Relaxed surfaces of CaGe2S5 (Cmce)

Miller indices refer to the conventional cell with roughly a = 29.2 Å, b = 7.4 Å, c = 7.7 Å. A slab's termination, or an adsorbate's site, needn't be the most stable one. Unless it was free, the lattice is the bulk crystal's, which may come from another functional.

A (001) slab (8 Ca, 16 Ge and 40 S atoms), relaxed in r2SCAN:
64
Lattice="7.4125 0 0 -3.7062 14.6163 0 0 0 28.9821" pbc="T T F"
S 1.136 0 7.29
S 6.341 3.089 7.356
S 2.635 11.528 7.356
S 1.3 5.98 7.53
S 5.006 8.636 7.53
Ge 0.001 1.498 8.499
Ge 3.707 13.118 8.499
Ge 0.123 4.504 8.642
Ge 3.829 10.112 8.642
Ca 3.676 6.524 8.883
Ca -0.031 8.093 8.883
S 6.158 0 9.596
S 1.245 2.891 9.733
S -2.461 11.726 9.733
S -1.192 5.73 9.968
S 2.515 8.886 9.968
S 2.463 0 11.369
S 4.86 2.958 11.38
S 2.471 5.847 11.365
S -1.235 8.769 11.365
S 1.154 11.658 11.38
Ge 3.661 1.476 12.536
Ge -0.046 13.141 12.536
Ge 3.679 4.439 12.574
Ca -0.042 6.393 12.586
Ca 3.664 8.223 12.586
Ge -0.027 10.177 12.574
S 4.862 0 13.696
S 2.476 2.948 13.725
S -1.231 11.668 13.725
S 4.874 5.827 13.814
S 1.168 8.79 13.814
S 1.168 5.827 15.168
S 4.874 8.79 15.168
S 1.156 0 15.286
S 6.182 2.948 15.257
S 2.476 11.668 15.257
Ge -0.046 1.476 16.446
Ge -0.027 4.439 16.408
Ca 3.664 6.393 16.396
Ca -0.042 8.223 16.396
Ge 3.679 10.177 16.408
Ge 3.661 13.141 16.446
S 6.169 0 17.613
S 1.154 2.958 17.603
S -1.235 5.847 17.617
S 2.471 8.769 17.617
S -2.553 11.658 17.603
S 2.515 5.73 19.014
S -1.192 8.886 19.014
S 4.951 2.891 19.249
S 1.245 11.726 19.249
S 2.452 0 19.387
Ca -0.031 6.524 20.099
Ca 3.676 8.093 20.099
Ge 3.829 4.504 20.34
Ge 0.123 10.112 20.34
Ge 3.707 1.498 20.484
Ge 0.001 13.118 20.484
S 5.006 5.98 21.452
S 1.3 8.636 21.452
S 2.635 3.089 21.626
S -1.072 11.528 21.626
S 4.843 0 21.692

A (010) slab (12 Ca, 24 Ge and 60 S atoms), relaxed in r2SCAN:
96
Lattice="7.6594 0 0 0 29.2327 0 0 0 24.8308" pbc="T T F"
S 4.868 0 7.401
S 2.654 3.057 7.406
S 1.175 11.56 7.406
S 6.621 14.616 7.401
S 1.175 17.673 7.406
S 2.654 26.176 7.406
S 5.132 5.828 7.557
S 6.357 8.789 7.557
S 6.357 20.444 7.557
S 5.132 23.405 7.557
Ge 3.697 1.482 8.586
Ge 0.132 13.134 8.586
Ge 0.132 16.099 8.586
Ge 3.697 27.75 8.586
Ge 3.882 4.451 8.676
Ge 7.607 10.165 8.676
Ge 7.607 19.067 8.676
Ge 3.882 24.782 8.676
Ca 7.548 6.53 8.804
Ca 3.941 8.087 8.804
Ca 3.941 21.146 8.804
Ca 7.548 22.703 8.804
S 2.403 0 9.644
S 1.427 14.616 9.644
S 4.911 2.85 9.866
S 2.56 5.808 9.864
S 1.27 8.808 9.864
S 6.578 11.766 9.866
S 6.578 17.467 9.866
S 1.27 20.425 9.864
S 2.56 23.424 9.864
S 4.911 26.382 9.866
S 1.157 2.952 11.208
S 2.673 11.664 11.208
S 2.673 17.568 11.208
S 1.157 26.281 11.208
S 6.44 0 11.27
S 6.396 5.828 11.254
S 5.093 8.788 11.254
S 5.049 14.616 11.27
S 5.093 20.444 11.254
S 6.396 23.405 11.254
Ge 0 1.473 12.415
Ge 0 4.43 12.415
Ca 3.83 6.391 12.415
Ca 0 8.225 12.415
Ge 3.83 10.186 12.415
Ge 3.83 13.144 12.415
Ge 3.83 16.089 12.415
Ge 3.83 19.047 12.415
Ca 0 21.008 12.415
Ca 3.83 22.841 12.415
Ge 0 24.802 12.415
Ge 0 27.76 12.415
S 1.219 0 13.56
S 6.503 2.952 13.623
S 1.264 5.828 13.577
S 2.566 8.788 13.577
S 4.986 11.664 13.623
S 2.61 14.616 13.56
S 4.986 17.568 13.623
S 2.566 20.444 13.577
S 1.264 23.405 13.577
S 6.503 26.281 13.623
S 2.749 2.85 14.965
S 5.1 5.808 14.967
S 6.389 8.808 14.967
S 1.081 11.766 14.965
S 1.081 17.467 14.965
S 6.389 20.425 14.967
S 5.1 23.424 14.967
S 2.749 26.382 14.965
S 5.256 0 15.187
S 6.233 14.616 15.187
Ca 0.112 6.53 16.027
Ca 3.718 8.087 16.027
Ca 3.718 21.146 16.027
Ca 0.112 22.703 16.027
Ge 3.962 1.482 16.245
Ge 3.777 4.451 16.154
Ge 0.052 10.165 16.154
Ge 7.527 13.134 16.245
Ge 7.527 16.099 16.245
Ge 0.052 19.067 16.154
Ge 3.777 24.782 16.154
Ge 3.962 27.75 16.245
S 2.528 5.828 17.274
S 1.302 8.789 17.274
S 1.302 20.444 17.274
S 2.528 23.405 17.274
S 2.791 0 17.43
S 5.005 3.057 17.425
S 6.484 11.56 17.425
S 1.039 14.616 17.43
S 6.484 17.673 17.425
S 5.005 26.176 17.425
